Relaxed structures from a DFT study of Mg at the Σ11 (113)[1-10] symmetric tilt grain boundary in fcc Cu

They can include metastable forms and reference structures, such as a clean host or a free molecule. Learned potentials proposed many of the starting structures, and made any amorphous part.

A periodic cell (Cu175Mg), relaxed in r2SCAN with the first 24 atoms held:
176
Lattice="5.0567 -8.3857 0 5.0567 8.3857 0 0 0 24.0057" pbc="T T T"
Cu 5.689 -6.271 0
Cu 1.896 -2.078 0
Cu 4.424 -2.078 0
Cu 6.953 -2.078 0
Cu 3.16 2.115 0
Cu 5.689 2.115 0
Cu 8.217 2.115 0
Cu 4.424 6.308 0
Cu 3.16 -3.997 1.195
Cu 5.689 -3.997 1.195
Cu 1.896 0.196 1.195
Cu 4.425 0.196 1.195
Cu 6.953 0.196 1.195
Cu 9.481 0.196 1.195
Cu 3.16 4.389 1.195
Cu 5.689 4.389 1.195
Cu 3.16 -3.997 22.811
Cu 5.689 -3.997 22.811
Cu 1.896 0.196 22.811
Cu 4.425 0.196 22.811
Cu 6.953 0.196 22.811
Cu 9.481 0.196 22.811
Cu 3.16 4.389 22.811
Cu 5.689 4.389 22.811
Cu 4.428 -5.913 2.201
Cu 3.164 -1.721 2.199
Cu 5.692 -1.721 2.2
Cu 8.219 -1.721 2.2
Cu 1.899 2.472 2.201
Cu 4.427 2.472 2.2
Cu 6.956 2.472 2.2
Cu 5.691 6.664 2.2
Cu 4.43 -3.622 3.324
Cu 6.957 -3.622 3.325
Cu 0.637 0.57 3.322
Cu 3.166 0.57 3.322
Cu 5.694 0.57 3.319
Cu 8.222 0.57 3.322
Cu 4.428 4.763 3.323
Cu 6.959 4.763 3.323
Cu 5.697 -5.532 4.37
Cu 1.906 -1.341 4.365
Cu 4.435 -1.341 4.367
Cu 6.96 -1.34 4.368
Cu 3.167 2.853 4.368
Cu 5.697 2.853 4.364
Cu 8.226 2.854 4.368
Cu 4.432 7.045 4.366
Cu 3.174 -3.24 5.466
Cu 5.7 -3.24 5.471
Cu 1.908 0.952 5.461
Cu 4.439 0.952 5.458
Cu 6.961 0.952 5.458
Cu 9.491 0.953 5.462
Cu 3.169 5.145 5.466
Cu 5.7 5.145 5.462
Cu 4.439 -5.145 6.528
Cu 6.967 -5.145 6.528
Cu 0.646 -0.956 6.514
Cu 3.179 -0.955 6.518
Cu 5.703 -0.955 6.526
Cu 8.228 -0.955 6.52
Cu 4.44 3.239 6.517
Cu 6.967 3.239 6.517
Cu 5.706 -7.048 7.606
Cu 1.915 -2.856 7.613
Cu 4.443 -2.853 7.629
Cu 6.969 -2.853 7.629
Cu 3.187 1.336 7.601
Cu 5.706 1.335 7.615
Cu 8.224 1.337 7.604
Cu 4.441 5.53 7.613
Cu 3.174 -4.761 8.665
Cu 5.709 -4.767 8.683
Cu 1.917 -0.576 8.652
Cu 4.444 -0.569 8.674
Cu 6.974 -0.57 8.674
Cu 9.5 -0.576 8.652
Cu 3.188 3.624 8.664
Cu 5.709 3.612 8.659
Cu 4.428 -6.677 9.747
Cu 1.939 1.708 9.745
Cu 3.174 -2.46 9.791
Cu 5.712 -2.468 9.799
Cu 8.25 -2.459 9.791
Cu 4.453 1.718 9.786
Cu 6.97 1.718 9.787
Cu 5.712 5.88 9.771
Cu 4.423 -4.369 10.798
Cu 7.002 -4.368 10.797
Cu 0.655 -0.279 10.774
Cu 3.17 -0.187 10.809
Cu 5.711 -0.195 10.808
Cu 8.252 -0.186 10.809
Cu 4.455 3.992 10.802
Cu 6.968 3.991 10.803
Mg 5.718 -6.376 12.004
Cu 1.929 -2.139 12.003
Cu 4.452 -2.107 12.004
Cu 6.985 -2.106 12.003
Cu 3.249 2.091 12.004
Cu 5.719 2.067 12.004
Cu 8.189 2.092 12.004
Cu 4.452 6.246 12.003
Cu 4.428 -4.369 13.21
Cu 7.007 -4.369 13.209
Cu 0.666 -0.278 13.234
Cu 3.18 -0.186 13.198
Cu 5.722 -0.196 13.2
Cu 8.264 -0.186 13.198
Cu 4.462 3.991 13.204
Cu 6.975 3.992 13.205
Cu 3.178 -2.46 14.216
Cu 5.716 -2.468 14.208
Cu 8.255 -2.46 14.216
Cu 4.46 1.718 14.221
Cu 6.977 1.718 14.222
Cu 5.716 5.88 14.236
Cu 4.434 -6.677 14.262
Cu 1.946 1.708 14.262
Cu 3.179 -4.761 15.344
Cu 5.714 -4.767 15.324
Cu 4.45 -0.57 15.334
Cu 6.98 -0.569 15.334
Cu 3.193 3.625 15.344
Cu 5.714 3.612 15.348
Cu 1.924 -0.576 15.356
Cu 9.506 -0.576 15.355
Cu 5.711 -7.048 16.401
Cu 1.918 -2.856 16.393
Cu 4.447 -2.854 16.377
Cu 6.974 -2.853 16.377
Cu 3.193 1.336 16.404
Cu 5.711 1.335 16.392
Cu 8.229 1.336 16.404
Cu 4.445 5.53 16.393
Cu 4.443 -5.145 17.48
Cu 6.971 -5.146 17.479
Cu 0.651 -0.957 17.493
Cu 3.183 -0.956 17.489
Cu 5.707 -0.956 17.482
Cu 8.232 -0.956 17.489
Cu 4.444 3.238 17.49
Cu 6.97 3.238 17.491
Cu 3.176 -3.241 18.54
Cu 5.703 -3.24 18.535
Cu 1.912 0.952 18.545
Cu 4.442 0.951 18.548
Cu 6.964 0.951 18.548
Cu 9.495 0.952 18.545
Cu 3.172 5.145 18.54
Cu 5.702 5.144 18.545
Cu 5.699 -5.532 19.636
Cu 1.908 -1.342 19.641
Cu 4.436 -1.342 19.64
Cu 6.963 -1.341 19.64
Cu 3.169 2.853 19.639
Cu 5.699 2.852 19.643
Cu 8.229 2.852 19.639
Cu 4.434 7.044 19.642
Cu 4.432 -3.623 20.682
Cu 6.958 -3.622 20.682
Cu 0.638 0.57 20.683
Cu 3.167 0.57 20.685
Cu 5.695 0.569 20.688
Cu 8.223 0.569 20.684
Cu 4.429 4.762 20.684
Cu 6.96 4.763 20.683
Cu 4.428 -5.914 21.805
Cu 3.164 -1.721 21.806
Cu 5.692 -1.721 21.806
Cu 8.22 -1.722 21.806
Cu 1.899 2.472 21.805
Cu 4.427 2.472 21.806
Cu 6.957 2.472 21.806
Cu 5.691 6.664 21.806

A periodic cell (Cu175Mg), relaxed in r2SCAN with the first 24 atoms held:
176
Lattice="5.0567 -8.3857 0 5.0567 8.3857 0 0 0 24.0057" pbc="T T T"
Cu 5.689 -6.271 0
Cu 1.896 -2.078 0
Cu 4.424 -2.078 0
Cu 6.953 -2.078 0
Cu 3.16 2.115 0
Cu 5.689 2.115 0
Cu 8.217 2.115 0
Cu 4.424 6.308 0
Cu 3.16 -3.997 1.195
Cu 5.689 -3.997 1.195
Cu 1.896 0.196 1.195
Cu 4.425 0.196 1.195
Cu 6.953 0.196 1.195
Cu 9.481 0.196 1.195
Cu 3.16 4.389 1.195
Cu 5.689 4.389 1.195
Cu 3.16 -3.997 22.811
Cu 5.689 -3.997 22.811
Cu 1.896 0.196 22.811
Cu 4.425 0.196 22.811
Cu 6.953 0.196 22.811
Cu 9.481 0.196 22.811
Cu 3.16 4.389 22.811
Cu 5.689 4.389 22.811
Cu 4.428 -5.913 2.199
Cu 3.164 -1.72 2.2
Cu 5.692 -1.719 2.201
Cu 8.219 -1.719 2.201
Cu 1.899 2.473 2.2
Cu 4.426 2.473 2.199
Cu 6.955 2.473 2.196
Cu 5.69 6.666 2.2
Cu 4.43 -3.619 3.323
Cu 6.958 -3.618 3.324
Cu 0.636 0.573 3.322
Cu 3.166 0.573 3.322
Cu 5.694 0.573 3.322
Cu 8.221 0.573 3.322
Cu 4.428 4.767 3.323
Cu 6.957 4.767 3.321
Cu 5.696 -5.528 4.366
Cu 1.904 -1.335 4.365
Cu 4.434 -1.335 4.368
Cu 6.961 -1.335 4.372
Cu 3.168 2.858 4.366
Cu 5.698 2.856 4.359
Cu 8.223 2.856 4.359
Cu 4.43 7.051 4.368
Cu 3.171 -3.233 5.46
Cu 5.7 -3.232 5.469
Cu 1.906 0.96 5.461
Cu 4.437 0.958 5.463
Cu 6.963 0.958 5.466
Cu 9.49 0.958 5.463
Cu 3.169 5.154 5.469
Cu 5.698 5.153 5.46
Cu 4.432 -5.141 6.508
Cu 6.966 -5.136 6.519
Cu 0.645 -0.945 6.517
Cu 3.174 -0.945 6.517
Cu 5.704 -0.946 6.528
Cu 8.229 -0.946 6.528
Cu 4.443 3.244 6.507
Cu 6.966 3.243 6.509
Cu 5.707 -7.036 7.611
Cu 1.912 -2.849 7.606
Cu 4.436 -2.842 7.614
Cu 6.969 -2.848 7.638
Cu 3.174 1.349 7.611
Cu 8.235 1.35 7.622
Cu 5.703 1.35 7.622
Cu 4.445 5.544 7.614
Cu 5.689 -4.761 8.65
Cu 3.197 3.624 8.649
Cu 3.17 -4.759 8.652
Cu 1.915 -0.579 8.657
Cu 6.971 -0.551 8.673
Cu 4.433 -0.547 8.663
Cu 9.51 -0.547 8.663
Cu 5.715 3.627 8.651
Cu 4.459 -6.656 9.801
Cu 3.172 -2.468 9.781
Cu 5.683 -2.428 9.777
Cu 8.264 -2.428 9.778
Cu 1.918 1.678 9.777
Cu 4.433 1.729 9.8
Cu 6.974 1.73 9.795
Cu 5.718 5.917 9.781
Cu 4.372 -4.392 10.794
Cu 0.654 -0.219 10.809
Cu 3.181 -0.218 10.81
Cu 5.704 -0.177 10.81
Cu 8.244 -0.177 10.809
Cu 4.515 3.993 10.793
Cu 6.971 3.993 10.8
Mg 6.972 -4.369 10.885
Cu 5.699 -6.377 12.034
Cu 1.926 -2.139 12.001
Cu 4.466 -2.136 11.998
Cu 6.982 -2.027 12.04
Cu 3.207 2.012 12.034
Cu 5.723 2.073 12.011
Cu 8.24 2.072 12.011
Cu 4.442 6.25 11.997
Cu 4.483 -4.409 13.191
Cu 0.666 -0.235 13.208
Cu 3.188 -0.234 13.208
Cu 5.705 -0.186 13.209
Cu 8.264 -0.187 13.209
Cu 4.43 3.978 13.19
Cu 6.985 3.983 13.193
Cu 6.986 -4.42 13.328
Cu 4.457 -6.677 14.226
Cu 3.19 -2.498 14.208
Cu 5.712 -2.476 14.217
Cu 8.251 -2.476 14.217
Cu 1.924 1.683 14.234
Cu 4.448 1.71 14.226
Cu 6.981 1.713 14.215
Cu 5.716 5.888 14.208
Cu 3.184 -4.774 15.331
Cu 1.921 -0.595 15.343
Cu 4.445 -0.583 15.34
Cu 6.978 -0.578 15.332
Cu 9.511 -0.582 15.34
Cu 5.716 3.611 15.33
Cu 5.698 -4.782 15.373
Cu 3.203 3.603 15.374
Cu 5.71 -7.063 16.396
Cu 1.917 -2.867 16.383
Cu 4.441 -2.862 16.385
Cu 6.974 -2.864 16.381
Cu 3.181 1.323 16.396
Cu 5.71 1.33 16.384
Cu 8.238 1.33 16.384
Cu 4.451 5.524 16.385
Cu 4.434 -5.157 17.492
Cu 6.971 -5.159 17.494
Cu 0.65 -0.965 17.488
Cu 3.177 -0.965 17.488
Cu 5.707 -0.962 17.48
Cu 8.234 -0.962 17.479
Cu 4.45 3.229 17.493
Cu 6.971 3.231 17.482
Cu 3.173 -3.247 18.54
Cu 5.702 -3.247 18.537
Cu 1.91 0.943 18.546
Cu 4.44 0.944 18.542
Cu 6.966 0.946 18.538
Cu 9.493 0.944 18.542
Cu 3.175 5.139 18.537
Cu 5.703 5.14 18.541
Cu 5.698 -5.539 19.641
Cu 1.906 -1.346 19.641
Cu 4.436 -1.346 19.638
Cu 6.963 -1.345 19.635
Cu 3.172 2.847 19.641
Cu 5.701 2.847 19.641
Cu 8.225 2.847 19.641
Cu 4.433 7.04 19.638
Cu 4.431 -3.626 20.682
Cu 6.959 -3.626 20.681
Cu 0.637 0.566 20.684
Cu 3.167 0.566 20.684
Cu 5.696 0.566 20.683
Cu 8.222 0.566 20.683
Cu 4.431 4.76 20.682
Cu 6.959 4.759 20.683
Cu 4.427 -5.915 21.806
Cu 3.163 -1.723 21.806
Cu 5.692 -1.723 21.805
Cu 8.219 -1.723 21.805
Cu 1.899 2.471 21.806
Cu 4.427 2.471 21.806
Cu 6.955 2.47 21.807
Cu 5.691 6.663 21.806

A periodic cell (Cu175Mg), relaxed in r2SCAN with the first 24 atoms held:
176
Lattice="5.0567 -8.3857 0 5.0567 8.3857 0 0 0 24.0057" pbc="T T T"
Cu 5.689 -6.271 0
Cu 1.896 -2.078 0
Cu 4.424 -2.078 0
Cu 6.953 -2.078 0
Cu 3.16 2.115 0
Cu 5.689 2.115 0
Cu 8.217 2.115 0
Cu 4.424 6.308 0
Cu 3.16 -3.997 1.195
Cu 5.689 -3.997 1.195
Cu 1.896 0.196 1.195
Cu 4.425 0.196 1.195
Cu 6.953 0.196 1.195
Cu 9.481 0.196 1.195
Cu 3.16 4.389 1.195
Cu 5.689 4.389 1.195
Cu 3.16 -3.997 22.811
Cu 5.689 -3.997 22.811
Cu 1.896 0.196 22.811
Cu 4.425 0.196 22.811
Cu 6.953 0.196 22.811
Cu 9.481 0.196 22.811
Cu 3.16 4.389 22.811
Cu 5.689 4.389 22.811
Cu 4.428 -5.913 2.2
Cu 3.164 -1.721 2.199
Cu 5.693 -1.721 2.2
Cu 8.219 -1.721 2.201
Cu 1.899 2.474 2.202
Cu 4.427 2.473 2.2
Cu 6.956 2.473 2.198
Cu 5.691 6.665 2.199
Cu 4.432 -3.619 3.324
Cu 6.958 -3.619 3.327
Cu 0.637 0.573 3.32
Cu 3.166 0.573 3.32
Cu 5.697 0.572 3.317
Cu 8.22 0.572 3.318
Cu 4.428 4.766 3.324
Cu 6.958 4.765 3.321
Cu 5.698 -5.528 4.372
Cu 1.905 -1.337 4.362
Cu 4.436 -1.338 4.366
Cu 6.962 -1.337 4.371
Cu 3.169 2.858 4.372
Cu 5.698 2.857 4.363
Cu 8.225 2.857 4.364
Cu 4.431 7.048 4.367
Cu 4.445 0.955 5.449
Cu 3.171 -3.235 5.461
Cu 5.701 -3.235 5.473
Cu 1.908 0.958 5.455
Cu 6.965 0.956 5.461
Cu 9.484 0.956 5.451
Cu 3.171 5.151 5.473
Cu 5.701 5.151 5.461
Cu 4.432 -5.137 6.519
Cu 6.968 -5.144 6.537
Cu 0.65 -0.949 6.514
Cu 3.173 -0.949 6.514
Cu 5.702 -0.944 6.528
Cu 8.234 -0.945 6.528
Cu 4.447 3.247 6.519
Cu 6.968 3.239 6.516
Cu 5.685 -7.048 7.585
Cu 1.914 -2.87 7.612
Cu 4.429 -2.833 7.618
Cu 6.97 -2.833 7.626
Cu 3.201 1.336 7.583
Cu 5.712 1.343 7.617
Cu 8.229 1.343 7.617
Cu 4.455 5.553 7.617
Cu 3.175 -4.768 8.671
Cu 5.686 -4.723 8.655
Cu 1.917 -0.619 8.661
Cu 4.435 -0.562 8.678
Cu 6.973 -0.563 8.677
Cu 9.511 -0.563 8.678
Cu 5.713 3.618 8.67
Cu 3.202 3.664 8.654
Cu 4.4 -6.68 9.803
Cu 3.183 -2.504 9.801
Cu 5.704 -2.461 9.799
Cu 8.245 -2.461 9.799
Mg 1.921 1.724 9.815
Cu 4.495 1.707 9.803
Cu 6.976 1.712 9.802
Cu 5.71 5.883 9.801
Cu 4.46 -4.418 10.813
Cu 6.972 -4.327 10.838
Cu 0.623 -0.258 10.834
Cu 3.214 -0.259 10.834
Cu 5.72 -0.209 10.823
Cu 8.23 -0.209 10.823
Cu 4.43 3.969 10.812
Cu 6.974 3.974 10.818
Cu 4.464 -2.152 12.02
Cu 1.926 -2.143 12.013
Cu 6.982 -2.102 12.027
Cu 5.724 2.06 12.02
Cu 8.24 2.06 12.021
Cu 4.444 6.234 12.019
Cu 5.695 -6.316 12.066
Cu 3.214 2.068 12.065
Cu 4.448 -4.403 13.213
Cu 6.985 -4.401 13.217
Cu 0.665 -0.213 13.215
Cu 3.189 -0.213 13.216
Cu 5.714 -0.208 13.213
Cu 8.254 -0.208 13.213
Cu 4.464 3.982 13.212
Cu 6.985 3.981 13.21
Cu 4.445 -6.681 14.238
Cu 3.188 -2.485 14.22
Cu 5.717 -2.486 14.221
Cu 8.247 -2.486 14.221
Cu 1.925 1.705 14.233
Cu 4.461 1.705 14.237
Cu 6.982 1.706 14.223
Cu 5.719 5.9 14.22
Cu 3.184 -4.774 15.344
Cu 5.712 -4.775 15.343
Cu 1.921 -0.583 15.348
Cu 4.45 -0.583 15.345
Cu 6.978 -0.582 15.341
Cu 9.507 -0.583 15.345
Cu 3.188 3.611 15.343
Cu 5.716 3.611 15.344
Cu 5.71 -7.057 16.393
Cu 1.918 -2.863 16.389
Cu 4.446 -2.863 16.388
Cu 6.975 -2.863 16.387
Cu 3.183 1.329 16.392
Cu 5.713 1.329 16.394
Cu 8.236 1.33 16.394
Cu 4.446 5.523 16.388
Cu 4.442 -5.154 17.487
Cu 6.971 -5.154 17.485
Cu 0.65 -0.963 17.489
Cu 3.179 -0.963 17.489
Cu 5.707 -0.963 17.486
Cu 8.235 -0.962 17.486
Cu 4.443 3.232 17.487
Cu 6.97 3.232 17.488
Cu 3.174 -3.245 18.542
Cu 5.703 -3.246 18.541
Cu 1.911 0.947 18.543
Cu 4.439 0.947 18.543
Cu 6.967 0.946 18.545
Cu 9.495 0.947 18.543
Cu 3.174 5.14 18.54
Cu 5.703 5.14 18.542
Cu 5.699 -5.537 19.639
Cu 1.906 -1.345 19.641
Cu 4.435 -1.345 19.64
Cu 6.963 -1.344 19.64
Cu 3.17 2.849 19.64
Cu 5.699 2.848 19.64
Cu 8.227 2.848 19.64
Cu 4.434 7.04 19.641
Cu 4.43 -3.625 20.683
Cu 6.959 -3.625 20.683
Cu 0.638 0.567 20.683
Cu 3.167 0.568 20.684
Cu 5.695 0.567 20.685
Cu 8.224 0.567 20.684
Cu 4.431 4.76 20.683
Cu 6.959 4.76 20.683
Cu 4.427 -5.915 21.806
Cu 3.163 -1.722 21.806
Cu 5.692 -1.722 21.807
Cu 8.219 -1.722 21.806
Cu 1.899 2.471 21.806
Cu 4.428 2.471 21.806
Cu 6.956 2.471 21.806
Cu 5.691 6.663 21.806

A periodic cell (Cu175Mg), relaxed in r2SCAN with the first 24 atoms held:
176
Lattice="5.0567 -8.3857 0 5.0567 8.3857 0 0 0 24.0057" pbc="T T T"
Cu 5.689 -6.271 0
Cu 1.896 -2.078 0
Cu 4.424 -2.078 0
Cu 6.953 -2.078 0
Cu 3.16 2.115 0
Cu 5.689 2.115 0
Cu 8.217 2.115 0
Cu 4.424 6.308 0
Cu 3.16 -3.997 1.195
Cu 5.689 -3.997 1.195
Cu 1.896 0.196 1.195
Cu 4.425 0.196 1.195
Cu 6.953 0.196 1.195
Cu 9.481 0.196 1.195
Cu 3.16 4.389 1.195
Cu 5.689 4.389 1.195
Cu 3.16 -3.997 22.811
Cu 5.689 -3.997 22.811
Cu 1.896 0.196 22.811
Cu 4.425 0.196 22.811
Cu 6.953 0.196 22.811
Cu 9.481 0.196 22.811
Cu 3.16 4.389 22.811
Cu 5.689 4.389 22.811
Cu 4.425 -5.914 2.195
Cu 3.163 -1.72 2.198
Cu 5.694 -1.719 2.2
Cu 8.22 -1.719 2.204
Cu 1.899 2.473 2.197
Cu 4.428 2.473 2.197
Cu 6.959 2.472 2.194
Cu 5.69 6.666 2.201
Cu 4.43 -3.618 3.319
Cu 6.959 -3.617 3.327
Cu 0.635 0.571 3.323
Cu 3.166 0.572 3.318
Cu 5.697 0.572 3.322
Cu 8.223 0.572 3.327
Cu 4.429 4.769 3.327
Cu 6.958 4.768 3.319
Cu 5.707 2.854 4.349
Cu 5.689 -5.531 4.351
Cu 1.906 -1.336 4.364
Cu 4.434 -1.336 4.364
Cu 6.963 -1.336 4.376
Cu 3.17 2.857 4.357
Cu 8.226 2.855 4.363
Cu 4.433 7.051 4.377
Cu 3.173 -3.24 5.458
Cu 5.694 -3.23 5.463
Cu 1.91 0.957 5.457
Cu 4.435 0.957 5.456
Cu 6.963 0.963 5.472
Cu 9.495 0.963 5.472
Cu 3.173 5.147 5.483
Cu 5.708 5.156 5.462
Cu 4.434 -5.141 6.521
Cu 6.944 -5.15 6.487
Cu 3.176 -0.968 6.516
Cu 0.658 -0.93 6.522
Cu 5.693 -0.931 6.523
Cu 8.232 -0.934 6.529
Cu 4.465 3.235 6.485
Cu 6.974 3.244 6.519
Cu 5.717 -7.036 7.636
Cu 1.92 -2.853 7.619
Cu 4.436 -2.852 7.62
Cu 6.946 -2.81 7.609
Cu 3.179 1.285 7.607
Cu 5.695 1.35 7.636
Cu 8.235 1.348 7.631
Cu 4.467 5.576 7.608
Cu 3.181 -4.768 8.677
Cu 5.664 -4.766 8.68
Cu 1.913 -0.591 8.683
Cu 4.448 -0.591 8.684
Cu 6.973 -0.559 8.681
Cu 9.502 -0.559 8.681
Mg 3.182 3.616 8.688
Cu 5.754 3.619 8.679
Cu 4.444 -6.675 9.814
Cu 3.183 -2.49 9.802
Cu 5.72 -2.494 9.8
Cu 8.239 -2.437 9.836
Cu 1.895 1.671 9.835
Cu 4.472 1.671 9.835
Cu 6.981 1.711 9.814
Cu 5.704 5.892 9.8
Cu 4.433 -4.406 10.824
Cu 0.641 -0.233 10.825
Cu 3.184 -0.225 10.818
Cu 5.726 -0.233 10.825
Cu 8.24 -0.186 10.834
Cu 6.987 3.98 10.823
Cu 6.933 -4.393 10.866
Cu 4.486 3.992 10.866
Cu 5.712 -6.33 12.024
Cu 1.924 -2.135 12.011
Cu 4.455 -2.136 12.011
Cu 6.985 -2.128 12.03
Cu 3.189 2.073 12.006
Cu 5.723 2.055 12.025
Cu 8.246 2.07 12.027
Cu 4.451 6.258 12.03
Cu 4.458 -4.402 13.213
Cu 6.988 -4.405 13.238
Cu 0.663 -0.212 13.212
Cu 3.189 -0.209 13.205
Cu 5.715 -0.211 13.212
Cu 8.245 -0.206 13.218
Cu 4.449 3.981 13.237
Cu 6.978 3.984 13.212
Cu 4.452 -6.677 14.223
Cu 3.187 -2.484 14.216
Cu 5.714 -2.484 14.222
Cu 8.244 -2.482 14.229
Cu 1.924 1.705 14.221
Cu 4.449 1.706 14.221
Cu 6.978 1.709 14.223
Cu 5.717 5.901 14.221
Cu 3.184 -4.772 15.342
Cu 5.71 -4.776 15.349
Cu 1.921 -0.581 15.341
Cu 4.446 -0.581 15.341
Cu 6.974 -0.58 15.344
Cu 9.506 -0.581 15.344
Cu 5.715 3.61 15.349
Cu 3.185 3.609 15.357
Cu 5.709 -7.056 16.389
Cu 1.917 -2.861 16.387
Cu 4.443 -2.862 16.387
Cu 6.971 -2.862 16.39
Cu 3.179 1.329 16.39
Cu 5.707 1.33 16.389
Cu 8.236 1.331 16.388
Cu 4.446 5.523 16.39
Cu 4.44 -5.155 17.487
Cu 6.969 -5.155 17.491
Cu 0.649 -0.961 17.486
Cu 3.177 -0.961 17.486
Cu 5.704 -0.961 17.486
Cu 8.233 -0.961 17.485
Cu 4.442 3.23 17.491
Cu 6.971 3.232 17.488
Cu 3.173 -3.244 18.539
Cu 5.701 -3.245 18.541
Cu 1.909 0.947 18.542
Cu 4.437 0.947 18.543
Cu 6.966 0.947 18.541
Cu 9.493 0.947 18.541
Cu 3.173 5.14 18.541
Cu 5.702 5.14 18.541
Cu 5.698 -5.538 19.64
Cu 1.905 -1.344 19.639
Cu 4.434 -1.345 19.639
Cu 6.962 -1.345 19.638
Cu 3.17 2.848 19.641
Cu 5.699 2.848 19.641
Cu 8.226 2.848 19.64
Cu 4.434 7.041 19.639
Cu 4.43 -3.625 20.683
Cu 6.958 -3.626 20.683
Cu 0.637 0.567 20.683
Cu 3.166 0.567 20.684
Cu 5.694 0.567 20.683
Cu 8.222 0.567 20.683
Cu 4.43 4.76 20.683
Cu 6.959 4.761 20.683
Cu 4.427 -5.915 21.806
Cu 3.163 -1.722 21.806
Cu 5.691 -1.722 21.805
Cu 8.219 -1.722 21.805
Cu 1.899 2.471 21.806
Cu 4.427 2.47 21.807
Cu 6.955 2.471 21.806
Cu 5.691 6.664 21.806
